Relaxed structures from a DFT study of an O vacancy near the interface of monoclinic HfO2(001) on amorphous SiO2

They can include metastable forms and reference structures, such as a clean host or a free molecule. Learned potentials proposed many of the starting structures, and made any amorphous part.

A periodic cell (Hf50O177Si39, charge -2), relaxed in r2SCAN:
266
Lattice="11.4649 0 0 0.1224 11.5557 0 0 0 26.6217" pbc="T T T"
O 10.505 1.85 0.114
O 0.537 4.099 0.064
O 2.889 8.658 0.106
O 7.947 8.841 0.114
O 3.467 11.341 0.083
O 1.174 6.748 0.208
O 6.2 4.184 0.302
O 2.8 2.319 0.511
O 9.651 5.324 0.516
O 0.598 9.335 0.527
O 7.468 0.256 0.653
Hf 5.689 11.421 0.724
O 5.456 7.028 0.794
Hf 3.543 6.798 1.005
Hf 10.007 9.037 0.998
Hf 0.798 2.255 1.235
Hf 7.793 4.505 1.266
Hf 9.143 0.801 1.429
Hf 4.769 3.211 1.39
Hf 0.155 5.606 1.601
Hf 2.435 10.125 1.566
O 3.646 4.901 1.744
Hf 6.844 7.994 1.7
O 1.217 0.338 1.768
O 8.338 2.699 1.81
O 5.89 9.74 1.895
O 10.648 7.373 2
O 5.511 1.465 2.356
O 10.162 10.706 2.406
O 0.948 3.797 2.545
O 7.783 6.183 2.476
O 3.329 8.387 2.578
O 10.843 1.774 2.74
O 8.64 8.693 2.732
O 6.327 4.037 2.829
O 1.739 6.304 2.792
O 3.909 10.999 2.758
O 3.596 2.88 3.233
O 10.374 5.151 3.247
O 8.195 0.591 3.324
O 1.289 9.771 3.277
O 5.937 7.611 3.522
Hf 0.246 0.036 3.669
Hf 7.189 2.329 3.72
Hf 2.665 4.642 3.706
Hf 9.528 7.003 3.74
Hf 4.88 9.382 3.769
Hf 4.021 1.08 4.046
Hf 8.701 10.318 4.133
Hf 10.901 3.379 4.179
Hf 6.364 5.706 4.203
Hf 1.819 7.963 4.15
O 1.98 0.823 4.388
O 8.895 3.102 4.485
O 4.364 5.425 4.461
O 11.272 7.594 4.55
O 6.689 10.077 4.454
O 5.92 1.338 5.041
O 10.594 10.586 5.046
O 1.363 3.672 5.088
O 8.274 5.954 5.128
O 3.7 8.281 5.165
O 11.19 1.498 5.318
O 4.412 10.762 5.344
O 6.647 3.808 5.396
O 2.113 6.121 5.397
O 8.995 8.413 5.378
O 3.649 2.067 5.903
O 1.411 9.006 5.916
O 10.553 4.377 5.997
O 8.329 11.251 5.989
O 6.005 6.593 6.065
Hf 1.637 1.773 6.284
Hf 6.315 10.975 6.336
Hf 8.521 4.072 6.389
Hf 3.974 6.384 6.396
Hf 10.893 8.666 6.357
Hf 9.948 0.455 6.738
Hf 5.376 2.763 6.75
Hf 0.83 5.128 6.801
Hf 7.748 7.356 6.831
Hf 3.157 9.684 6.768
O 2.188 11.478 7.018
O 8.928 2.209 7.052
O 4.412 4.55 7.117
O 6.725 9.116 7.073
O 11.376 6.919 7.217
O 10.939 10.3 7.642
O 6.269 1.057 7.669
O 1.707 3.392 7.681
O 8.645 5.66 7.778
O 4.054 7.981 7.763
O 0.154 1.341 7.889
O 4.827 10.543 7.94
O 7.057 3.646 8.028
O 2.507 5.957 8.028
O 9.393 8.225 8.048
O 4.333 2.454 8.544
O 2.061 9.338 8.513
O 8.988 0.168 8.619
O 11.31 4.844 8.645
O 6.719 7.045 8.691
Hf 1.137 11.162 8.869
Hf 7.97 1.915 8.965
Hf 3.398 4.247 8.984
Hf 5.696 8.817 8.959
Hf 10.301 6.583 9.118
Hf 4.777 0.635 9.344
Hf 0.24 2.972 9.319
Hf 9.43 9.845 9.417
Hf 7.197 5.223 9.503
Hf 2.54 7.593 9.5
O 9.69 2.778 9.6
O 2.757 0.282 9.661
O 7.424 9.581 9.661
O 5.157 4.903 9.852
O 0.581 7.187 9.976
O 11.318 10.222 10.211
O 6.668 0.869 10.255
O 2.115 3.215 10.274
O 0.501 1.102 10.426
O 9.025 5.584 10.417
O 4.481 7.758 10.396
O 5.16 10.244 10.53
O 7.459 3.321 10.631
O 2.885 5.633 10.62
O 9.806 8.048 10.774
O 4.398 1.611 11.112
O 2.158 8.867 11.121
O 11.335 3.848 11.241
O 8.992 10.857 11.221
Hf 2.361 1.219 11.528
O 6.757 6.095 11.506
Hf 9.337 3.439 11.642
Hf 4.769 5.893 11.647
Hf 7.056 10.39 11.62
Hf 10.586 0.254 11.677
Hf 0.217 8.371 11.795
Hf 6.278 2.145 11.939
Hf 1.61 4.589 12.009
Hf 3.924 9.47 11.979
Hf 8.502 6.969 12.313
O 7.542 8.66 12.306
O 3.033 11.146 12.356
O 5.11 3.892 12.517
O 1.511 6.859 12.538
O 2.608 2.891 12.806
O 11.182 10.103 12.757
O 6.78 0.451 12.912
O 0.625 0.706 12.999
O 9.427 5.005 13.017
O 4.047 7.631 12.987
O 7.761 2.939 13.217
O 3.314 5.33 13.246
O 10.559 7.153 13.226
O 5.452 10.216 13.175
Si 4.056 3.127 13.538
O 4.905 1.701 13.634
O 0.527 4.796 13.64
Si 2.752 6.818 13.575
Si 10.648 5.617 13.908
O 1.617 9.467 14.014
Si 5.432 0.085 14.081
Si 0.688 10.953 14.057
Si 8.902 2.432 14.321
O 8.054 6.862 14.316
O 3.792 3.527 15.049
O 10.792 10.856 15.036
O 4.202 11.279 14.96
O 2.353 7.227 15.091
O 1.527 0.108 15.257
O 6.408 0.271 15.398
O 10.463 5.419 15.52
Si 1.75 8.698 15.455
Si 8.185 7.54 15.747
O 9.113 8.876 15.663
O 8.131 2.15 15.756
Si 2.993 11.134 15.953
O 0.267 8.646 16.088
Si 10.453 9.669 16.059
Si 6.804 1.455 16.396
O 6.731 7.908 16.351
O 2.753 9.559 16.377
Si 4.372 3.545 16.534
O 5.692 2.625 16.633
O 4.64 5.11 16.84
O 8.793 6.616 16.976
Si 10.148 5.754 17.063
O 3.205 0.361 17.333
O 3.2 3.017 17.517
O 10.253 10.28 17.54
O 4.495 7.691 17.575
O 11.374 6.611 17.695
Si 5.992 8.322 17.704
O 7.068 0.8 17.866
Si 4.058 6.167 17.911
O 6.166 9.913 17.854
O 2.464 6.056 18.045
O 9.999 4.518 18.151
Si 2.879 1.622 18.258
O 1.328 1.57 18.699
Si 1.07 6.366 18.778
Si 6.918 11.028 18.754
O 6.552 7.699 19.12
Si 9.968 10.509 19.092
O 4.773 5.749 19.308
O 8.362 10.548 19.349
O 3.861 1.577 19.537
O 10.564 0.321 19.561
Si 10.65 4.315 19.648
O 0.597 5.116 19.697
O 1.263 7.676 19.691
Si 0.25 1.398 19.886
Si 6.021 6.475 20.025
O 10.66 9.322 19.97
O 5.877 11.279 19.975
O 10.928 2.788 20.052
O 7.251 5.466 20.266
Si 0.651 8.889 20.532
O 1.731 10.111 20.477
Si 4.71 0.762 20.627
O 9.694 4.88 20.833
O 1.072 0.978 21.243
O 5.678 1.801 21.393
Si 8.233 5.03 21.472
O 5.433 6.89 21.494
O 3.586 0.019 21.566
Si 2.115 11.233 21.601
O 5.15 4.262 21.989
O 7.663 3.604 22.064
O 0.505 8.456 22.092
Si 6.154 3.029 22.301
Si 5.004 5.767 22.58
O 8.243 6.202 22.621
O 1.675 10.599 23.048
O 3.524 5.904 23.153
Si 0.716 9.32 23.439
O 6.02 2.457 23.823
O 5.993 5.875 23.858
Si 7.4 6.631 23.959
O 10.746 9.8 23.98
O 7.133 8.196 24.244
O 10.141 0.707 24.338
O 11.23 3.001 24.429
O 1.735 4.654 24.382
O 8.267 10.448 24.522
O 3.525 1.458 24.586
Si 3.231 5.196 24.594
O 1.334 8.406 24.615
O 10.748 5.531 24.757
Si 9.8 10.781 24.825
Si 4.816 2.442 24.885
O 4.18 3.917 24.924
Si 0.345 4.369 25.078
Si 11.1 1.622 25.218
O 8.184 6.044 25.251
Si 7.272 9.428 25.312
O 1.137 1.082 25.666
O 5.941 10.209 25.738
O 3.452 6.226 25.756
Si 9.708 6.242 25.769
Si 2.77 1.112 25.983
O 10.153 7.752 26.004
Si 1.387 8.235 26.216
O 5.247 1.851 26.351
O 9.979 10.784 26.438

A periodic cell (Hf50O177Si39, charge +2), relaxed in HSE06:
266
Lattice="11.4649 0 0 0.1224 11.5557 0 0 0 26.6217" pbc="T T T"
O 0.518 4.063 0.014
O 10.464 1.817 0.068
O 2.861 8.629 0.058
O 7.922 8.845 0.099
O 3.426 11.306 0.079
O 1.175 6.713 0.203
O 6.078 4.133 0.286
O 2.748 2.276 0.487
O 9.623 5.254 0.539
O 0.567 9.279 0.477
O 7.428 0.261 0.577
Hf 5.664 11.394 0.607
O 5.449 7 0.721
Hf 3.538 6.765 0.875
Hf 9.973 9.001 0.936
Hf 0.748 2.216 1.18
Hf 7.694 4.486 1.199
Hf 4.657 3.171 1.349
Hf 9.089 0.787 1.365
Hf 0.092 5.567 1.548
Hf 2.366 10.078 1.515
Hf 6.787 8.001 1.646
O 3.559 4.899 1.74
O 1.156 0.3 1.765
O 8.258 2.685 1.792
O 5.794 9.731 1.859
O 10.593 7.34 1.992
O 5.416 1.443 2.345
O 7.698 6.159 2.432
O 10.077 10.685 2.373
O 0.853 3.759 2.513
O 3.232 8.337 2.538
O 10.776 1.729 2.716
O 8.573 8.659 2.716
O 6.255 4.016 2.802
O 1.6 6.249 2.83
O 3.783 10.94 2.792
O 8.086 0.545 3.248
O 3.466 2.829 3.195
O 10.278 5.103 3.216
O 1.183 9.714 3.233
O 5.838 7.572 3.462
Hf 7.081 2.272 3.638
Hf 0.284 11.529 3.613
Hf 2.561 4.603 3.653
Hf 9.449 6.949 3.672
Hf 4.779 9.333 3.713
Hf 3.907 1.039 3.995
Hf 10.796 3.338 4.111
Hf 6.263 5.681 4.124
Hf 1.71 7.919 4.083
Hf 8.611 10.3 4.064
O 1.873 0.753 4.421
O 6.597 10.029 4.445
O 8.793 3 4.503
O 4.264 5.372 4.458
O 11.165 7.556 4.559
O 5.794 1.303 5.025
O 10.477 10.553 5.032
O 1.236 3.619 5.082
O 8.149 5.922 5.087
O 3.571 8.239 5.129
O 11.093 1.467 5.343
O 4.317 10.707 5.347
O 6.536 3.762 5.375
O 2 6.054 5.401
O 8.897 8.375 5.389
O 3.525 2.043 5.874
O 10.424 4.375 5.919
O 1.294 8.985 5.887
O 8.214 11.321 5.906
O 5.894 6.581 6.02
Hf 1.536 1.723 6.259
Hf 8.418 4.045 6.298
Hf 3.871 6.329 6.314
Hf 10.8 8.6 6.311
Hf 6.219 10.965 6.261
Hf 9.832 0.445 6.671
Hf 5.242 2.734 6.681
Hf 0.697 5.027 6.73
Hf 7.628 7.335 6.746
Hf 3.029 9.659 6.699
O 4.281 4.508 7.134
O 6.63 9.112 7.069
O 2.076 11.456 7.09
O 8.929 2.271 7.188
O 11.22 6.809 7.202
O 10.784 10.292 7.636
O 6.133 1.05 7.677
O 1.561 3.333 7.709
O 8.476 5.644 7.733
O 3.911 7.948 7.717
O 4.705 10.517 7.947
O 0.014 1.262 7.993
O 6.923 3.609 7.992
O 2.364 5.884 8.004
O 9.301 8.16 8.091
O 8.729 0.116 8.489
O 4.159 2.393 8.513
O 1.906 9.278 8.46
O 11.041 4.641 8.592
O 6.559 7.02 8.648
Hf 7.811 1.898 8.913
Hf 3.204 4.159 8.933
Hf 5.582 8.79 8.877
Hf 1.016 11.096 8.893
Hf 10.15 6.431 9.017
Hf 9.326 9.901 9.235
Hf 4.623 0.598 9.289
Hf 2.415 7.508 9.309
Hf 0.036 2.834 9.394
Hf 6.958 5.18 9.367
O 7.355 9.491 9.627
O 2.635 0.181 9.747
O 4.95 4.921 9.822
O 0.431 7.112 9.829
O 9.503 2.412 10.017
O 11.171 10.008 10.212
O 6.526 0.858 10.289
O 1.883 3.128 10.319
O 8.805 5.346 10.322
O 4.295 7.734 10.315
O 5.1 10.195 10.54
O 0.346 0.912 10.624
O 7.167 3.344 10.582
O 2.666 5.6 10.626
O 9.641 7.713 11.041
O 2.022 8.876 10.99
O 4.221 1.677 11.053
O 8.922 10.902 11.055
O 11.112 3.931 11.233
Hf 7.04 10.431 11.424
O 6.583 6.133 11.545
Hf 0.099 8.315 11.541
Hf 2.257 1.161 11.576
Hf 9.073 3.749 11.558
Hf 4.571 5.931 11.571
Hf 3.692 9.392 11.789
Hf 5.98 2.183 11.859
Hf 1.417 4.551 11.987
Hf 10.633 11.395 12.023
Hf 8.179 7.088 12.387
O 7.12 8.766 12.377
O 3.233 11.152 12.408
O 4.959 3.979 12.481
O 1.204 6.971 12.678
O 6.081 0.138 12.846
O 2.476 2.934 12.831
O 10.929 9.665 12.804
O 3.829 7.676 12.91
O 7.728 2.626 12.972
O 9.396 5.274 13.014
O 0.743 0.538 13.114
O 3.117 5.374 13.221
O 9.268 0.608 13.406
Si 3.865 3.387 13.58
Si 2.55 6.871 13.592
O 4.713 1.91 13.7
O 10.041 3.007 13.714
O 0.474 4.754 13.722
Si 8.809 1.983 14.059
Si 10.422 4.561 14.131
Si 5.309 0.474 14.242
O 1.733 9.75 14.237
O 8.347 7.206 14.341
Si 1.079 11.259 14.481
O 4.429 10.979 14.91
O 3.803 3.741 15.112
O 2.374 7.367 15.109
O 11.163 11.064 15.296
O 2.01 0.46 15.45
O 6.388 0.71 15.372
O 8.376 2.155 15.613
Si 1.842 8.823 15.59
O 10.231 4.752 15.707
O 9.291 9.178 15.715
Si 8.527 7.748 15.841
Si 3.341 11.161 16.124
O 0.384 8.733 16.244
Si 10.651 9.844 16.24
Si 6.988 1.781 16.41
O 6.001 3.067 16.506
Si 4.546 3.804 16.541
O 7.089 7.878 16.54
O 2.856 9.667 16.537
O 4.673 5.383 16.772
O 9.362 6.811 16.873
Si 10.379 5.587 17.099
O 3.743 0.473 17.365
O 0.403 6.175 17.35
O 3.541 3.096 17.576
O 4.801 7.893 17.678
O 10.419 10.407 17.702
O 7.144 1.049 17.831
Si 6.328 8.437 17.84
O 6.566 10.029 17.796
Si 4.325 6.374 17.999
Si 3.207 1.701 18.314
O 10.079 4.664 18.412
O 2.774 6.329 18.364
O 1.637 1.539 18.63
Si 1.222 6.47 18.724
Si 7.088 11.243 18.734
O 5.214 5.785 19.204
Si 10.115 10.806 19.223
O 0.969 7.938 19.327
O 6.83 7.852 19.282
O 8.52 10.948 19.412
O 10.761 0.624 19.513
O 4.046 1.695 19.67
Si 10.869 4.458 19.847
O 0.7 5.426 19.832
Si 0.575 1.524 19.872
O 5.953 11.336 19.867
O 11.439 2.986 20.08
Si 6.319 6.543 20.097
O 10.703 9.676 20.208
O 7.556 5.562 20.376
O 1.889 10.101 20.444
Si 0.684 9.002 20.486
Si 4.867 0.764 20.694
O 9.906 4.796 21.097
O 1.331 0.989 21.21
O 5.898 1.706 21.487
O 5.549 6.848 21.5
Si 8.411 5.011 21.633
Si 2.282 11.193 21.592
O 3.881 11.51 21.578
O 5.256 4.199 21.913
O 0.631 8.416 22.002
O 7.767 3.597 22.158
Si 6.264 3.005 22.346
Si 5.057 5.689 22.522
O 8.345 6.152 22.802
O 3.552 5.806 23.037
O 1.76 10.551 23.009
Si 0.776 9.277 23.367
O 5.988 5.772 23.846
O 6.019 2.485 23.872
O 10.805 9.774 23.903
Si 7.365 6.552 24.039
O 10.128 0.66 24.293
O 1.654 4.734 24.305
O 7.084 8.114 24.278
O 11.251 2.947 24.38
O 8.294 10.348 24.448
Si 3.185 5.169 24.487
O 3.496 1.395 24.556
O 1.325 8.343 24.567
O 10.634 5.439 24.75
Si 9.82 10.716 24.749
Si 4.76 2.417 24.854
O 4.059 3.858 24.885
Si 0.306 4.337 25.024
Si 11.076 1.58 25.17
Si 7.272 9.389 25.263
O 8.072 5.979 25.396
O 3.44 6.204 25.648
O 1.102 1.044 25.673
O 5.943 10.187 25.67
Si 9.64 6.161 25.784
Si 2.74 1.07 25.952
O 10.104 7.667 26.006
Si 1.365 8.186 26.162
O 5.162 1.811 26.332
O 9.963 10.728 26.375

A periodic cell (Hf50O177Si39, charge +1, net moment 1 μB), relaxed in HSE06:
266
Lattice="11.4649 0 0 0.1224 11.5557 0 0 0 26.6217" pbc="T T T"
O 0.533 4.078 0.047
O 10.51 1.825 0.097
O 2.898 8.645 0.093
O 7.958 8.836 0.089
O 3.468 11.326 0.091
O 1.206 6.735 0.225
O 6.175 4.15 0.306
O 2.803 2.3 0.516
O 9.652 5.3 0.513
O 0.611 9.31 0.519
O 7.473 0.262 0.616
O 5.478 7.019 0.747
Hf 5.709 11.405 0.657
Hf 3.569 6.785 0.937
Hf 10.017 9.017 0.959
Hf 0.801 2.238 1.206
Hf 7.779 4.493 1.236
Hf 9.143 0.792 1.394
Hf 4.745 3.196 1.381
Hf 2.429 10.106 1.545
Hf 0.146 5.587 1.572
Hf 6.844 8 1.655
O 1.214 0.319 1.774
O 8.332 2.692 1.812
O 3.639 4.909 1.761
O 5.875 9.738 1.881
O 10.65 7.356 1.998
O 5.496 1.461 2.369
O 7.766 6.178 2.449
O 10.152 10.7 2.4
O 0.933 3.782 2.535
O 3.308 8.365 2.567
O 10.844 1.755 2.731
O 8.638 8.68 2.706
O 6.33 4.03 2.823
O 1.692 6.277 2.823
O 3.879 10.973 2.781
O 3.571 2.863 3.228
O 10.344 5.122 3.22
O 8.166 0.565 3.278
O 1.278 9.751 3.275
O 5.914 7.593 3.479
Hf 0.243 0.011 3.638
Hf 7.174 2.299 3.671
Hf 2.649 4.629 3.678
Hf 9.52 6.979 3.689
Hf 4.865 9.358 3.729
Hf 4.004 1.064 4.017
Hf 10.886 3.362 4.136
Hf 1.796 7.94 4.116
Hf 8.697 10.31 4.081
Hf 6.343 5.703 4.152
O 1.967 0.811 4.4
O 8.884 3.044 4.507
O 4.348 5.404 4.475
O 6.686 10.041 4.456
O 11.251 7.582 4.554
O 5.896 1.33 5.041
O 10.576 10.561 5.046
O 1.332 3.649 5.095
O 8.239 5.946 5.097
O 3.673 8.263 5.153
O 11.182 1.477 5.33
O 4.41 10.733 5.342
O 6.636 3.797 5.385
O 2.095 6.089 5.407
O 8.978 8.402 5.355
O 3.633 2.058 5.907
O 10.528 4.407 5.935
O 1.401 8.975 5.926
O 8.319 11.321 5.918
O 5.984 6.622 6.031
Hf 1.631 1.756 6.257
Hf 8.518 4.077 6.322
Hf 10.884 8.654 6.313
Hf 6.321 10.986 6.271
Hf 3.96 6.383 6.351
Hf 9.939 0.435 6.697
Hf 5.354 2.775 6.704
Hf 3.143 9.674 6.725
Hf 0.802 5.079 6.76
Hf 7.722 7.376 6.753
O 2.154 11.453 7.016
O 9.02 2.26 7.141
O 4.411 4.559 7.134
O 6.758 9.158 7.105
O 11.344 6.877 7.21
O 10.924 10.306 7.644
O 6.267 1.075 7.669
O 1.689 3.377 7.703
O 8.591 5.695 7.732
O 4.038 7.983 7.758
O 0.145 1.312 7.94
O 4.834 10.553 7.922
O 7.068 3.646 7.994
O 2.483 5.939 8.026
O 9.386 8.235 8.012
O 8.861 0.097 8.524
O 4.351 2.471 8.549
O 2.075 9.34 8.526
O 11.16 4.708 8.586
O 6.684 7.072 8.655
Hf 1.143 11.142 8.847
Hf 7.968 1.898 8.896
Hf 3.37 4.242 8.95
Hf 5.696 8.838 8.921
Hf 10.264 6.547 9.003
Hf 4.808 0.629 9.259
Hf 0.219 2.908 9.332
Hf 9.4 9.843 9.346
Hf 7.1 5.244 9.387
Hf 2.526 7.564 9.432
O 2.794 0.347 9.581
O 7.424 9.557 9.755
O 9.692 2.438 9.882
O 5.118 4.947 9.854
O 0.56 7.08 9.891
O 11.302 10.124 10.176
O 6.694 0.868 10.291
O 2.068 3.207 10.282
O 8.97 5.453 10.319
O 4.452 7.778 10.383
O 5.157 10.268 10.517
O 0.54 0.991 10.553
O 7.351 3.374 10.56
O 2.873 5.623 10.636
O 9.723 7.922 10.71
O 4.458 1.628 11.074
O 2.104 8.781 11.119
O 11.311 3.918 11.203
O 9.008 11 11.193
Hf 2.443 1.287 11.402
Hf 9.298 3.793 11.428
O 6.75 6.169 11.501
Hf 4.751 5.982 11.612
Hf 7.062 10.449 11.623
Hf 0.14 8.141 11.697
Hf 6.269 2.18 11.844
Hf 10.86 11.358 11.793
Hf 3.821 9.52 11.879
Hf 1.609 4.606 12.046
O 2.837 11.159 12.259
Hf 8.412 7.056 12.419
O 7.546 8.796 12.436
O 5.188 3.868 12.559
O 1.485 6.795 12.59
O 11.04 9.709 12.705
O 8.313 2.579 12.8
O 2.656 2.915 12.793
O 7.131 0.536 13.009
O 4.008 7.746 12.96
O 9.295 4.957 13.053
O 5.339 10.51 13.1
O 10.49 7.025 13.186
O 0.331 0.716 13.304
O 3.366 5.407 13.276
Si 4.089 3.138 13.549
O 4.892 1.645 13.598
O 0.435 4.708 13.615
Si 2.759 6.896 13.588
Si 8.36 1.304 13.816
Si 10.56 5.525 13.931
Si 4.998 0.085 14.25
O 1.496 9.927 14.324
O 7.996 6.863 14.358
Si 0.635 11.328 14.595
O 2.322 7.485 15.025
O 3.751 11.309 14.983
O 3.863 3.495 15.062
O 10.631 10.937 15.19
O 8.038 1.702 15.353
O 6.036 0.187 15.474
O 10.376 5.3 15.518
Si 1.618 8.858 15.546
O 8.972 8.935 15.6
O 1.339 0.447 15.83
Si 8.152 7.542 15.798
O 0.109 8.627 16.05
Si 10.305 9.646 16.121
Si 6.753 1.352 16.332
Si 2.819 11.226 16.288
O 6.702 7.822 16.418
O 5.868 2.701 16.529
Si 4.504 3.591 16.532
O 2.512 9.66 16.641
O 4.696 5.168 16.785
O 8.899 6.691 16.98
Si 10.182 5.72 17.072
O 3.376 0.395 17.543
O 3.396 3.029 17.549
O 11.506 6.494 17.574
O 10.111 10.143 17.62
O 4.517 7.713 17.674
O 7.119 0.755 17.778
Si 6.036 8.29 17.798
Si 4.125 6.159 17.944
O 6.301 9.868 17.901
O 2.541 6.022 18.099
O 9.985 4.538 18.196
Si 3.009 1.722 18.403
O 1.442 1.684 18.742
Si 1.113 6.331 18.764
Si 6.965 11.047 18.784
O 6.62 7.647 19.175
Si 9.982 10.533 19.166
O 4.891 5.659 19.272
O 10.687 0.331 19.424
O 8.392 10.687 19.47
O 1.203 7.682 19.621
O 3.938 1.74 19.703
Si 10.671 4.309 19.682
O 0.616 5.107 19.693
Si 0.318 1.416 19.878
O 5.852 11.335 19.907
O 10.952 2.776 20.049
Si 6.092 6.399 20.051
O 10.668 9.375 20.064
O 7.32 5.401 20.302
Si 0.669 8.872 20.543
O 1.773 10.069 20.478
Si 4.756 0.78 20.705
O 9.752 4.859 20.892
O 1.101 0.937 21.229
O 5.79 1.7 21.52
Si 8.29 4.987 21.526
O 5.45 6.813 21.487
Si 2.144 11.194 21.6
O 3.733 11.548 21.567
O 5.221 4.189 22.006
O 7.738 3.561 22.125
O 0.553 8.405 22.09
Si 6.237 2.982 22.369
Si 5.029 5.695 22.576
O 8.266 6.168 22.658
O 1.691 10.566 23.042
O 3.537 5.817 23.113
Si 0.739 9.284 23.428
O 6.074 2.461 23.902
O 5.994 5.847 23.865
Si 7.396 6.603 23.969
O 10.768 9.763 23.968
O 7.138 8.17 24.231
O 10.17 0.672 24.32
O 11.232 2.975 24.413
O 1.723 4.641 24.367
O 8.288 10.422 24.491
O 3.547 1.427 24.588
Si 3.225 5.157 24.563
O 1.345 8.376 24.613
O 10.732 5.499 24.75
Si 9.819 10.751 24.796
Si 4.824 2.424 24.898
O 4.159 3.882 24.942
Si 0.337 4.344 25.056
Si 11.109 1.6 25.199
O 8.166 6.031 25.281
Si 7.29 9.409 25.274
O 1.149 1.088 25.682
O 3.453 6.202 25.713
O 5.96 10.189 25.708
Si 9.701 6.21 25.761
Si 2.785 1.098 25.98
O 10.166 7.711 26.013
Si 1.399 8.211 26.205
O 5.226 1.823 26.371
O 9.984 10.759 26.416
